Relaxed structures: YFe6Si6

In YFe6Si6, one Si atom in 18 (site 2 of 3) was replaced by Ga, Ge or Sn. All runs used one cell of 39 atoms, in which the atoms and the lattice relaxed.

YFe6Si6 (P6/mmm), spin-polarized, relaxed in PBEsol:
{"group": "P6/mmm", "cell": {"a": 4.875, "c": 7.729}, "sites": [["Fe", "6i", 0, 0.5, 0.2516], ["Si", "2c", "1/3", "2/3", 0], ["Si", "2d", "1/3", "2/3", 0.5], ["Si", "2e", 0, 0, 0.3498], ["Y", "1a", 0, 0, 0]]}

Ga substituting for Si (site 2 of 3) in YFe6Si6 (P6/mmm), 1 in 18, spin-polarized, relaxed in r2SCAN:
{"group": "P-62m", "cell": {"a": 8.59, "c": 7.959}, "sites": [["Fe", "6i", 0, 0.8311, 0.2469], ["Fe", "12l", 0.1665, 0.6657, 0.2508], ["Ga", "1b", 0, 0, 0.5], ["Si", "1a", 0, 0, 0], ["Si", "2c", "1/3", "2/3", 0], ["Si", "2d", "1/3", "2/3", 0.5], ["Si", "3f", 0, 0.665, 0], ["Si", "3g", 0, 0.6649, 0.5], ["Si", "6i", 0, 0.3319, 0.3522], ["Y", "3f", 0, 0.3325, 0]]}

Ga substituting for Si (site 2 of 3) in YFe6Si6 (P6/mmm), 1 in 18, spin-polarized, relaxed in PBEsol:
{"group": "P-62m", "cell": {"a": 8.445, "c": 7.777}, "sites": [["Fe", "6i", 0, 0.8314, 0.2463], ["Fe", "12l", 0.1665, 0.6658, 0.2516], ["Ga", "1b", 0, 0, 0.5], ["Si", "1a", 0, 0, 0], ["Si", "2c", "1/3", "2/3", 0], ["Si", "2d", "1/3", "2/3", 0.5], ["Si", "3f", 0, 0.6643, 0], ["Si", "3g", 0, 0.6648, 0.5], ["Si", "6i", 0, 0.3321, 0.3496], ["Y", "3f", 0, 0.3327, 0]]}

Ge substituting for Si (site 2 of 3) in YFe6Si6 (P6/mmm), 1 in 18, spin-polarized, relaxed in r2SCAN:
{"group": "P-62m", "cell": {"a": 8.6, "c": 7.933}, "sites": [["Fe", "6i", 0, 0.8315, 0.2488], ["Fe", "12l", 0.1669, 0.6667, 0.2507], ["Ge", "1b", 0, 0, 0.5], ["Si", "1a", 0, 0, 0], ["Si", "2c", "1/3", "2/3", 0], ["Si", "2d", "1/3", "2/3", 0.5], ["Si", "3f", 0, 0.6656, 0], ["Si", "3g", 0, 0.6614, 0.5], ["Si", "6i", 0, 0.3356, 0.352], ["Y", "3f", 0, 0.3328, 0]]}

Ge substituting for Si (site 2 of 3) in YFe6Si6 (P6/mmm), 1 in 18, spin-polarized, relaxed in PBEsol:
{"group": "P-62m", "cell": {"a": 8.455, "c": 7.747}, "sites": [["Fe", "6i", 0, 0.8319, 0.2487], ["Fe", "12l", 0.1669, 0.6667, 0.2515], ["Ge", "1b", 0, 0, 0.5], ["Si", "1a", 0, 0, 0], ["Si", "2c", "1/3", "2/3", 0], ["Si", "2d", "1/3", "2/3", 0.5], ["Si", "3f", 0, 0.6653, 0], ["Si", "3g", 0, 0.6626, 0.5], ["Si", "6i", 0, 0.3349, 0.3494], ["Y", "3f", 0, 0.3329, 0]]}

Sn substituting for Si (site 2 of 3) in YFe6Si6 (P6/mmm), 1 in 18, spin-polarized, relaxed in r2SCAN:
{"group": "P-62m", "cell": {"a": 8.628, "c": 7.995}, "sites": [["Fe", "6i", 0, 0.1723, 0.2418], ["Fe", "12l", 0.167, 0.5013, 0.2506], ["Si", "1a", 0, 0, 0], ["Si", "2c", "1/3", "2/3", 0], ["Si", "2d", "1/3", "2/3", 0.5], ["Si", "3f", 0, 0.3374, 0], ["Si", "3g", 0, 0.3435, 0.5], ["Si", "6i", 0, 0.664, 0.3514], ["Sn", "1b", 0, 0, 0.5], ["Y", "3f", 0, 0.6682, 0]]}

Sn substituting for Si (site 2 of 3) in YFe6Si6 (P6/mmm), 1 in 18, spin-polarized, relaxed in PBEsol:
{"group": "P-62m", "cell": {"a": 8.478, "c": 7.808}, "sites": [["Fe", "6i", 0, 0.8276, 0.2406], ["Fe", "12l", 0.1665, 0.6642, 0.2517], ["Si", "1a", 0, 0, 0], ["Si", "2c", "1/3", "2/3", 0], ["Si", "2d", "1/3", "2/3", 0.5], ["Si", "3f", 0, 0.6618, 0], ["Si", "3g", 0, 0.6579, 0.5], ["Si", "6i", 0, 0.3344, 0.3486], ["Sn", "1b", 0, 0, 0.5], ["Y", "3f", 0, 0.3316, 0]]}
